Relaxed structures from a DFT study of Cr on W's site in free-standing monolayer 2H-WS2

They can include metastable forms and reference structures, such as a clean host or a free molecule. Learned potentials proposed many of the starting structures, and made any amorphous part.

A slab (CrS72W35), relaxed in rev-vdW-DF2:
108
Lattice="19.0394 0 0 -9.5197 16.4886 0 0 0 19" pbc="T T F"
S 3.167 1.829 7.923
S 6.343 1.831 7.924
S 9.52 1.831 7.924
S 12.696 1.831 7.925
S 15.871 1.829 7.924
S -1.581 4.57 7.924
S 1.58 4.57 7.924
S 4.757 4.578 7.924
S 7.932 4.58 7.925
S 11.107 4.58 7.925
S 14.282 4.578 7.925
S -3.173 7.325 7.925
S 0 7.325 7.925
S 3.172 7.325 7.926
S 6.346 7.329 7.925
S 9.519 7.329 7.925
S 12.693 7.329 7.924
S -4.763 10.079 7.925
S -1.587 10.076 7.925
S 1.588 10.076 7.925
S 4.762 10.079 7.926
S 7.933 10.08 7.925
S 11.105 10.079 7.925
S -6.352 12.834 7.923
S -3.175 12.825 7.924
S 0.001 12.825 7.925
S 3.176 12.826 7.925
S 6.352 12.835 7.924
S 9.52 12.831 7.923
S -4.771 15.572 7.922
S -1.59 15.573 7.925
S 1.59 15.574 7.926
S 4.772 15.573 7.924
S 0 1.761 7.973
S -7.995 15.608 7.972
S 7.995 15.609 7.974
Cr 0.001 0 9.5
W 3.162 0 9.499
W 6.34 -0.001 9.499
W 9.52 0 9.5
W 12.7 0 9.5
W 15.879 0.001 9.501
W -1.581 2.737 9.5
W 1.581 2.737 9.5
W 4.756 2.746 9.5
W 7.931 2.747 9.5
W 11.107 2.747 9.5
W 14.283 2.746 9.5
W -3.17 5.49 9.5
W -0.001 5.491 9.5
W 3.169 5.49 9.5
W 6.344 5.496 9.5
W 9.519 5.496 9.5
W 12.694 5.496 9.5
W -4.76 8.244 9.5
W -1.587 8.242 9.5
W 1.586 8.242 9.5
W 4.759 8.245 9.5
W 7.932 8.246 9.5
W 11.106 8.246 9.5
W -6.35 10.998 9.499
W -3.175 10.993 9.499
W 0 10.992 9.5
W 3.175 10.994 9.5
W 6.35 10.999 9.5
W 9.519 10.997 9.5
W -4.764 13.743 9.499
W -1.588 13.741 9.499
W 1.589 13.741 9.5
W 4.765 13.744 9.5
W -7.939 13.751 9.499
W 7.941 13.751 9.501
S 0 1.76 11.027
S -7.993 15.608 11.027
S 7.996 15.609 11.027
S 3.168 1.828 11.076
S 6.343 1.831 11.075
S 9.519 1.831 11.075
S 12.695 1.831 11.076
S 15.872 1.829 11.078
S -1.581 4.571 11.077
S 1.58 4.57 11.076
S 4.757 4.578 11.075
S 7.931 4.58 11.075
S 11.106 4.58 11.075
S 14.281 4.579 11.076
S -3.173 7.325 11.074
S -0.001 7.326 11.075
S 3.172 7.325 11.074
S 6.346 7.328 11.075
S 9.519 7.329 11.075
S 12.693 7.329 11.075
S -4.763 10.079 11.074
S -1.587 10.076 11.074
S 1.587 10.076 11.075
S 4.762 10.079 11.075
S 7.933 10.08 11.075
S 11.106 10.079 11.075
S -6.352 12.834 11.076
S -3.175 12.826 11.074
S 0 12.825 11.074
S 3.176 12.826 11.075
S 6.352 12.835 11.077
S 9.52 12.831 11.077
S -4.771 15.572 11.076
S -1.59 15.573 11.074
S 1.59 15.574 11.074
S 4.772 15.573 11.077

A slab (CrS162W80), relaxed in r2SCAN+rVV10:
243
Lattice="28.5298 0 0 -14.2649 24.7075 0 0 0 19" pbc="T T F"
S 3.16 1.825 7.936
S 6.334 1.829 7.937
S 9.506 1.83 7.938
S 12.679 1.83 7.938
S 15.851 1.83 7.938
S 19.024 1.83 7.938
S 22.196 1.829 7.938
S 25.369 1.825 7.937
S -1.579 4.565 7.937
S 1.578 4.565 7.937
S 4.75 4.571 7.937
S 7.921 4.574 7.938
S 11.093 4.575 7.938
S 14.265 4.575 7.938
S 17.436 4.575 7.938
S 20.608 4.574 7.938
S 23.779 4.571 7.938
S -3.168 7.314 7.938
S 0 7.317 7.938
S 3.167 7.314 7.939
S 6.337 7.318 7.938
S 9.509 7.32 7.938
S 12.679 7.321 7.938
S 15.85 7.321 7.938
S 19.021 7.32 7.938
S 22.192 7.318 7.938
S -4.754 10.063 7.938
S -1.585 10.063 7.938
S 1.585 10.063 7.938
S 4.754 10.063 7.938
S 7.924 10.065 7.938
S 11.095 10.066 7.938
S 14.265 10.067 7.938
S 17.435 10.066 7.938
S 20.605 10.065 7.938
S -6.341 12.811 7.938
S -3.17 12.81 7.938
S 0 12.81 7.938
S 3.17 12.81 7.938
S 6.341 12.811 7.938
S 9.51 12.812 7.938
S 12.68 12.813 7.938
S 15.85 12.813 7.938
S 19.019 12.812 7.938
S -7.927 15.559 7.938
S -4.756 15.557 7.938
S -1.585 15.556 7.938
S 1.585 15.556 7.938
S 4.756 15.557 7.938
S 7.927 15.559 7.938
S 11.096 15.56 7.938
S 14.265 15.56 7.938
S 17.433 15.56 7.938
S -9.515 18.308 7.938
S -6.343 18.304 7.938
S -3.171 18.303 7.938
S 0 18.302 7.938
S 3.171 18.303 7.938
S 6.343 18.304 7.938
S 9.515 18.308 7.939
S 12.681 18.308 7.938
S 15.848 18.308 7.938
S -7.928 21.049 7.937
S -4.758 21.049 7.938
S -1.586 21.048 7.938
S 1.586 21.048 7.938
S 4.758 21.049 7.938
S 7.929 21.05 7.938
S -11.101 21.058 7.936
S 11.101 21.059 7.937
S 14.265 21.058 7.937
S -9.522 23.792 7.935
S -6.347 23.793 7.938
S -3.173 23.793 7.938
S 0 23.793 7.938
S 3.173 23.793 7.938
S 6.348 23.794 7.939
S 9.523 23.793 7.937
S 0 1.762 7.984
S -12.739 23.826 7.983
S 12.739 23.828 7.985
Cr 0.001 0 9.5
W 3.158 -0.002 9.5
W 6.331 -0.001 9.5
W 9.505 0 9.5
W 12.678 0 9.5
W 15.852 0 9.5
W 19.025 0 9.5
W 22.199 0 9.5
W 25.373 -0.001 9.501
W -1.577 2.735 9.501
W 1.577 2.734 9.5
W 4.747 2.741 9.5
W 7.92 2.743 9.5
W 11.093 2.744 9.5
W 14.265 2.745 9.5
W 17.437 2.744 9.5
W 20.61 2.743 9.5
W 23.782 2.741 9.501
W -3.166 5.483 9.5
W -0.001 5.485 9.5
W 3.164 5.482 9.5
W 6.335 5.487 9.5
W 9.507 5.489 9.5
W 12.679 5.49 9.5
W 15.851 5.49 9.5
W 19.022 5.489 9.5
W 22.194 5.487 9.5
W -4.752 8.231 9.5
W -1.584 8.232 9.5
W 1.584 8.232 9.5
W 4.752 8.231 9.5
W 7.923 8.234 9.5
W 11.094 8.235 9.5
W 14.265 8.236 9.5
W 17.436 8.235 9.5
W 20.607 8.234 9.5
W -6.339 10.98 9.5
W -3.17 10.979 9.5
W 0 10.979 9.5
W 3.17 10.979 9.5
W 6.339 10.98 9.5
W 9.509 10.981 9.5
W 12.68 10.982 9.5
W 15.85 10.982 9.5
W 19.02 10.981 9.5
W -7.926 13.728 9.5
W -4.755 13.726 9.5
W -1.585 13.726 9.5
W 1.585 13.726 9.5
W 4.755 13.726 9.5
W 7.926 13.728 9.5
W 11.095 13.729 9.5
W 14.265 13.729 9.5
W 17.434 13.729 9.5
W -9.513 16.476 9.5
W -6.342 16.473 9.5
W -3.171 16.472 9.5
W 0 16.472 9.5
W 3.171 16.472 9.5
W 6.342 16.473 9.5
W 9.513 16.476 9.5
W 12.68 16.477 9.5
W 15.848 16.477 9.5
W -11.1 19.225 9.5
W -7.928 19.219 9.5
W -4.757 19.218 9.5
W -1.586 19.218 9.5
W 1.586 19.218 9.5
W 4.757 19.218 9.5
W 7.928 19.22 9.5
W 11.099 19.226 9.501
W 14.264 19.226 9.5
W -12.684 21.974 9.5
W -9.515 21.965 9.499
W -6.343 21.963 9.5
W -3.172 21.963 9.5
W 0 21.963 9.5
W 3.172 21.963 9.5
W 6.344 21.963 9.5
W 9.515 21.966 9.501
W 12.686 21.975 9.501
S 0 1.762 11.017
S -12.738 23.826 11.017
S 12.74 23.827 11.017
S 3.161 1.824 11.063
S 6.334 1.828 11.062
S 9.506 1.83 11.062
S 12.679 1.83 11.062
S 15.851 1.83 11.062
S 19.024 1.83 11.062
S 22.195 1.829 11.063
S 25.369 1.825 11.064
S -1.579 4.565 11.064
S 1.578 4.564 11.064
S 4.75 4.571 11.062
S 7.921 4.573 11.062
S 11.093 4.575 11.062
S 14.265 4.575 11.062
S 17.436 4.575 11.062
S 20.608 4.574 11.062
S 23.779 4.572 11.063
S -3.168 7.314 11.062
S 0 7.317 11.062
S 3.167 7.314 11.062
S 6.337 7.318 11.062
S 9.509 7.32 11.062
S 12.679 7.321 11.062
S 15.85 7.321 11.062
S 19.021 7.32 11.062
S 22.192 7.318 11.062
S -4.754 10.063 11.062
S -1.585 10.063 11.062
S 1.585 10.063 11.062
S 4.754 10.063 11.062
S 7.924 10.065 11.062
S 11.095 10.066 11.062
S 14.265 10.067 11.062
S 17.435 10.066 11.062
S 20.605 10.065 11.062
S -6.341 12.811 11.062
S -3.17 12.81 11.062
S 0 12.81 11.062
S 3.17 12.81 11.062
S 6.341 12.811 11.062
S 9.51 12.812 11.062
S 12.68 12.813 11.062
S 15.85 12.813 11.062
S 19.019 12.812 11.062
S -7.927 15.559 11.062
S -4.756 15.557 11.062
S -1.585 15.556 11.062
S 1.585 15.556 11.062
S 4.756 15.557 11.062
S 7.927 15.559 11.062
S 11.096 15.56 11.062
S 14.265 15.56 11.062
S 17.433 15.56 11.062
S -9.515 18.308 11.061
S -6.343 18.304 11.062
S -3.171 18.303 11.062
S 0 18.302 11.062
S 3.171 18.303 11.062
S 6.343 18.304 11.062
S 9.515 18.308 11.062
S 12.681 18.308 11.063
S 15.848 18.308 11.062
S -7.928 21.049 11.061
S -4.758 21.049 11.062
S -1.586 21.048 11.062
S 1.586 21.048 11.062
S 4.758 21.049 11.062
S 7.929 21.049 11.062
S -11.101 21.058 11.063
S 11.101 21.059 11.064
S 14.265 21.058 11.064
S -9.522 23.792 11.063
S -6.347 23.793 11.061
S -3.173 23.793 11.062
S 0 23.793 11.062
S 3.173 23.793 11.062
S 6.347 23.794 11.062
S 9.523 23.793 11.065

A slab (CrS72W35, charge -1, net moment 1 μB), relaxed in rev-vdW-DF2:
108
Lattice="19.0394 0 0 -9.5197 16.4886 0 0 0 19" pbc="T T F"
S 3.196 1.845 7.918
S 6.356 1.833 7.926
S 9.525 1.831 7.926
S 12.698 1.827 7.927
S 15.877 1.82 7.927
S -1.575 4.558 7.926
S 1.585 4.573 7.916
S 4.764 4.588 7.926
S 7.937 4.583 7.926
S 11.112 4.58 7.927
S 14.286 4.574 7.928
S -3.171 7.321 7.928
S -0.001 7.322 7.928
S 3.171 7.325 7.926
S 6.348 7.334 7.926
S 9.522 7.333 7.927
S 12.695 7.33 7.926
S -4.765 10.082 7.928
S -1.591 10.074 7.925
S 1.581 10.073 7.926
S 4.754 10.075 7.925
S 7.931 10.083 7.927
S 11.104 10.086 7.928
S -6.359 12.846 7.926
S -3.179 12.826 7.927
S -0.006 12.822 7.926
S 3.165 12.82 7.925
S 6.335 12.823 7.923
S 9.515 12.84 7.927
S -4.765 15.574 7.916
S -1.59 15.572 7.926
S 1.583 15.568 7.926
S 4.753 15.564 7.923
S 0.019 1.741 7.987
S -8 15.634 7.986
S 7.947 15.581 7.956
W 3.203 0.036 9.5
W -1.574 2.727 9.501
W 7.941 2.749 9.5
W 11.112 2.746 9.501
W 14.287 2.739 9.501
W 1.631 2.754 9.5
W 4.771 2.755 9.5
W -3.164 5.485 9.501
W 0.005 5.486 9.5
W 3.165 5.494 9.5
W 6.351 5.502 9.5
W 9.524 5.499 9.501
W 12.699 5.496 9.501
W -4.759 8.245 9.5
W -1.587 8.242 9.5
W 1.585 8.241 9.5
W 4.757 8.245 9.5
W 11.109 8.249 9.501
W 7.934 8.25 9.501
W -6.351 11.007 9.5
W -3.175 10.993 9.5
W -0.006 10.989 9.5
W 3.167 10.989 9.501
W 6.338 10.993 9.501
W 9.516 11.004 9.501
W -4.766 13.75 9.5
W -1.59 13.74 9.5
W 1.581 13.737 9.501
W 4.75 13.735 9.501
W 7.916 13.74 9.501
W -7.945 13.763 9.5
Cr 9.427 16.435 9.501
W -3.178 16.483 9.5
W -0.001 16.486 9.501
W 3.17 16.482 9.501
W 6.337 16.475 9.501
S 0.02 1.742 11.014
S -7.999 15.635 11.014
S 7.947 15.581 11.046
S 3.196 1.845 11.082
S 6.356 1.833 11.074
S 9.524 1.831 11.075
S 12.698 1.827 11.075
S 15.877 1.821 11.075
S -1.574 4.558 11.075
S 1.585 4.573 11.084
S 4.764 4.588 11.073
S 7.937 4.583 11.074
S 11.111 4.58 11.074
S 14.287 4.574 11.073
S -3.171 7.321 11.073
S -0.001 7.322 11.073
S 3.171 7.325 11.075
S 6.348 7.333 11.074
S 9.522 7.333 11.074
S 12.696 7.33 11.075
S -4.765 10.082 11.073
S -1.591 10.074 11.076
S 1.581 10.072 11.075
S 4.754 10.075 11.076
S 7.931 10.083 11.074
S 11.104 10.086 11.073
S -6.359 12.846 11.074
S -3.179 12.827 11.073
S -0.006 12.822 11.075
S 3.165 12.819 11.077
S 6.335 12.823 11.079
S 9.515 12.84 11.075
S -4.765 15.574 11.084
S -1.59 15.572 11.075
S 1.583 15.569 11.076
S 4.753 15.564 11.079

A slab (CrS162W80, charge -1, net moment 1 μB), relaxed in r2SCAN+rVV10:
243
Lattice="28.5298 0 0 -14.2649 24.7075 0 0 0 19" pbc="T T F"
S 3.202 1.849 7.93
S 6.355 1.832 7.938
S 9.517 1.83 7.938
S 12.683 1.83 7.938
S 15.852 1.829 7.938
S 19.022 1.827 7.939
S 22.193 1.823 7.939
S 25.373 1.815 7.942
S -1.569 4.552 7.938
S 1.589 4.569 7.928
S 4.764 4.587 7.938
S 7.931 4.579 7.938
S 11.1 4.577 7.938
S 14.269 4.576 7.938
S 17.439 4.574 7.938
S 20.611 4.571 7.939
S 23.785 4.564 7.941
S -3.162 7.308 7.939
S 0.004 7.313 7.94
S 3.172 7.32 7.938
S 6.343 7.326 7.938
S 9.514 7.324 7.938
S 12.684 7.323 7.938
S 15.854 7.322 7.939
S 19.025 7.319 7.939
S 22.196 7.315 7.939
S -4.752 10.061 7.939
S -1.583 10.061 7.938
S 1.585 10.064 7.938
S 4.755 10.067 7.938
S 7.926 10.069 7.938
S 11.097 10.069 7.938
S 14.268 10.069 7.939
S 17.438 10.068 7.939
S 20.608 10.065 7.939
S -6.34 12.811 7.939
S -3.171 12.809 7.938
S -0.002 12.809 7.938
S 3.167 12.81 7.938
S 6.338 12.811 7.938
S 9.51 12.814 7.938
S 12.681 12.816 7.938
S 15.851 12.816 7.939
S 19.02 12.815 7.939
S -7.928 15.562 7.939
S -4.757 15.557 7.938
S -1.588 15.555 7.938
S 1.581 15.554 7.938
S 4.75 15.554 7.938
S 7.92 15.555 7.938
S 11.093 15.56 7.939
S 14.264 15.564 7.939
S 17.434 15.565 7.939
S -9.517 18.315 7.939
S -6.344 18.305 7.938
S -3.173 18.302 7.938
S -0.004 18.3 7.938
S 3.164 18.298 7.938
S 6.331 18.297 7.937
S 9.501 18.298 7.938
S 12.675 18.309 7.938
S 15.845 18.316 7.94
S -4.757 21.048 7.938
S -1.587 21.046 7.938
S 1.58 21.044 7.938
S 4.746 21.042 7.937
S 7.911 21.039 7.937
S 11.075 21.039 7.935
S -11.106 21.073 7.938
S -7.929 21.054 7.94
S 14.259 21.067 7.942
S -9.512 23.799 7.928
S -6.339 23.794 7.938
S -3.169 23.792 7.938
S -0.001 23.791 7.938
S 3.166 23.789 7.938
S 6.332 23.787 7.938
S 9.493 23.78 7.936
S 0.024 1.739 8
S 12.667 23.785 7.958
S -12.745 23.858 7.999
W 3.207 0.046 9.5
W 9.512 0 9.5
W 12.681 -0.001 9.5
W 15.849 -0.002 9.5
W -1.566 2.726 9.501
W 7.935 2.748 9.5
W 11.101 2.746 9.5
W 14.268 2.745 9.5
W 17.437 2.744 9.5
W 20.609 2.74 9.501
W 23.782 2.733 9.501
W 1.642 2.753 9.5
W 4.774 2.756 9.5
W -3.157 5.476 9.501
W 0.009 5.478 9.5
W 3.167 5.491 9.5
W 6.347 5.498 9.5
W 9.515 5.494 9.5
W 12.684 5.492 9.5
W 15.854 5.491 9.5
W 19.025 5.488 9.5
W 22.197 5.484 9.501
W -4.749 8.228 9.5
W -1.581 8.23 9.5
W 1.588 8.234 9.5
W 4.756 8.238 9.5
W 7.928 8.24 9.5
W 11.099 8.239 9.5
W 14.269 8.238 9.5
W 17.439 8.236 9.5
W 20.61 8.233 9.5
W -6.337 10.979 9.5
W -3.168 10.978 9.5
W 0 10.979 9.5
W 3.169 10.981 9.5
W 6.34 10.982 9.5
W 9.511 10.984 9.5
W 12.682 10.985 9.5
W 15.853 10.985 9.5
W 19.023 10.983 9.5
W -7.925 13.73 9.5
W -4.755 13.726 9.5
W -1.586 13.725 9.5
W 1.582 13.725 9.5
W 4.752 13.725 9.5
W 7.923 13.726 9.5
W 11.095 13.729 9.5
W 14.266 13.732 9.5
W 17.435 13.733 9.5
W -9.513 16.481 9.5
W -6.342 16.475 9.5
W -3.172 16.471 9.5
W -0.003 16.47 9.5
W 3.165 16.469 9.5
W 6.334 16.468 9.5
W 9.504 16.47 9.5
W 12.677 16.478 9.501
W 15.848 16.482 9.501
W -11.101 19.236 9.5
W -7.928 19.223 9.5
W -4.757 19.218 9.5
W -1.588 19.216 9.5
W 1.58 19.214 9.5
W 4.747 19.212 9.5
W 7.914 19.211 9.501
W 11.083 19.213 9.501
W 14.257 19.23 9.501
W -12.687 21.989 9.5
W -9.515 21.976 9.5
W -6.34 21.966 9.5
W -3.171 21.961 9.5
W -0.003 21.96 9.5
W 3.164 21.959 9.5
W 6.329 21.956 9.501
W 9.492 21.952 9.501
W 12.651 21.959 9.501
Cr 14.148 24.64 9.501
W -7.925 24.705 9.5
W 4.75 24.704 9.5
W 7.916 24.7 9.501
W 11.077 24.685 9.501
S 0.024 1.739 11.001
S 12.667 23.785 11.044
S -12.744 23.859 11.001
S 3.203 1.849 11.07
S 6.354 1.832 11.062
S 9.517 1.83 11.063
S 12.683 1.83 11.063
S 15.852 1.829 11.063
S 19.022 1.827 11.062
S 22.193 1.824 11.063
S 25.373 1.816 11.06
S -1.568 4.553 11.063
S 1.59 4.569 11.072
S 4.764 4.587 11.062
S 7.931 4.579 11.062
S 11.1 4.577 11.062
S 14.269 4.576 11.062
S 17.439 4.574 11.062
S 20.611 4.571 11.062
S 23.785 4.565 11.061
S -3.162 7.309 11.062
S 0.004 7.313 11.061
S 3.172 7.32 11.063
S 6.343 7.326 11.063
S 9.514 7.324 11.062
S 12.684 7.323 11.062
S 15.854 7.322 11.062
S 19.025 7.319 11.062
S 22.196 7.315 11.062
S -4.752 10.061 11.062
S -1.583 10.061 11.063
S 1.585 10.064 11.063
S 4.755 10.067 11.063
S 7.926 10.069 11.063
S 11.097 10.069 11.062
S 14.268 10.069 11.062
S 17.438 10.068 11.062
S 20.608 10.065 11.062
S -6.34 12.811 11.062
S -3.171 12.809 11.062
S -0.002 12.809 11.063
S 3.167 12.81 11.063
S 6.338 12.811 11.063
S 9.51 12.814 11.063
S 12.681 12.816 11.062
S 15.851 12.816 11.062
S 19.02 12.815 11.062
S -7.928 15.562 11.062
S -4.757 15.557 11.062
S -1.588 15.555 11.063
S 1.581 15.554 11.063
S 4.75 15.554 11.063
S 7.92 15.555 11.063
S 11.093 15.559 11.062
S 14.264 15.564 11.062
S 17.434 15.566 11.062
S -9.517 18.315 11.061
S -6.344 18.305 11.063
S -3.173 18.302 11.063
S -0.004 18.3 11.063
S 3.164 18.298 11.063
S 6.331 18.297 11.064
S 9.501 18.297 11.064
S 12.676 18.308 11.063
S 15.845 18.316 11.061
S -4.757 21.048 11.063
S -1.587 21.046 11.063
S 1.58 21.044 11.063
S 4.746 21.042 11.064
S 7.911 21.039 11.065
S 11.075 21.039 11.067
S -11.106 21.073 11.063
S -7.929 21.054 11.06
S 14.259 21.067 11.06
S -9.512 23.799 11.072
S -6.339 23.794 11.063
S -3.169 23.792 11.063
S -0.001 23.791 11.063
S 3.166 23.789 11.063
S 6.331 23.787 11.064
S 9.493 23.78 11.067

A slab (CrS72W35, charge -2, net moment 2 μB), relaxed in rev-vdW-DF2:
108
Lattice="19.0394 0 0 -9.5197 16.4886 0 0 0 19" pbc="T T F"
S 3.179 1.837 7.924
S 6.348 1.829 7.927
S 9.522 1.828 7.927
S 12.7 1.826 7.929
S 15.88 1.824 7.928
S -1.578 4.582 7.923
S 1.583 4.584 7.918
S 4.76 4.583 7.926
S 7.933 4.578 7.927
S 11.111 4.578 7.928
S 14.288 4.577 7.929
S -3.17 7.331 7.926
S 0 7.334 7.925
S 3.171 7.329 7.926
S 6.345 7.329 7.927
S 9.522 7.329 7.927
S 12.697 7.328 7.927
S -4.761 10.082 7.927
S -1.588 10.078 7.924
S 1.584 10.078 7.926
S 4.758 10.078 7.926
S 7.931 10.075 7.926
S 11.109 10.076 7.927
S -6.349 12.835 7.916
S -3.177 12.826 7.928
S -0.002 12.825 7.924
S 3.169 12.822 7.925
S 6.342 12.826 7.918
S 9.519 12.817 7.924
S -4.77 15.569 7.916
S -1.592 15.571 7.926
S 1.586 15.569 7.926
S 4.763 15.564 7.922
S 0.006 1.81 7.956
S -8.026 15.626 8.007
S 7.957 15.579 7.957
W 3.196 0.018 9.5
Cr 18.943 0.058 9.5
W 4.761 2.749 9.5
W 7.936 2.745 9.5
W 11.11 2.743 9.5
W 14.291 2.742 9.5
W -1.58 2.757 9.5
W 1.615 2.765 9.5
W -3.164 5.499 9.5
W 0.003 5.502 9.5
W 3.165 5.498 9.5
W 6.348 5.498 9.5
W 9.521 5.496 9.5
W 12.699 5.496 9.5
W -4.758 8.247 9.5
W -1.585 8.249 9.5
W 1.585 8.247 9.5
W 4.758 8.245 9.5
W 7.932 8.242 9.5
W 11.111 8.244 9.5
W -6.344 11.006 9.5
W -3.171 10.994 9.5
W -0.004 10.995 9.5
W 3.17 10.992 9.5
W 6.341 10.999 9.5
W 9.519 10.99 9.5
W -4.766 13.744 9.5
W -1.587 13.738 9.5
W 1.583 13.737 9.5
W 4.756 13.736 9.5
W 7.933 13.707 9.5
W 11.102 13.712 9.5
W -3.184 16.479 9.5
W -0.001 16.485 9.5
W 3.175 16.479 9.5
W 6.342 16.478 9.5
S 0.006 1.81 11.044
S -8.026 15.626 10.993
S 7.957 15.579 11.043
S 3.179 1.836 11.076
S 6.348 1.829 11.073
S 9.522 1.828 11.073
S 12.7 1.826 11.071
S 15.88 1.824 11.072
S -1.578 4.582 11.078
S 1.583 4.584 11.082
S 4.76 4.583 11.074
S 7.933 4.578 11.073
S 11.111 4.578 11.072
S 14.288 4.577 11.072
S -3.17 7.331 11.074
S 0 7.334 11.075
S 3.171 7.329 11.074
S 6.345 7.329 11.074
S 9.522 7.329 11.073
S 12.697 7.328 11.073
S -4.761 10.082 11.073
S -1.588 10.078 11.076
S 1.584 10.078 11.074
S 4.758 10.078 11.074
S 7.931 10.075 11.074
S 11.109 10.076 11.073
S -6.349 12.835 11.084
S -3.177 12.826 11.072
S -0.002 12.825 11.076
S 3.169 12.822 11.074
S 6.342 12.826 11.082
S 9.519 12.817 11.076
S -4.77 15.569 11.084
S -1.592 15.571 11.073
S 1.586 15.569 11.074
S 4.763 15.564 11.078
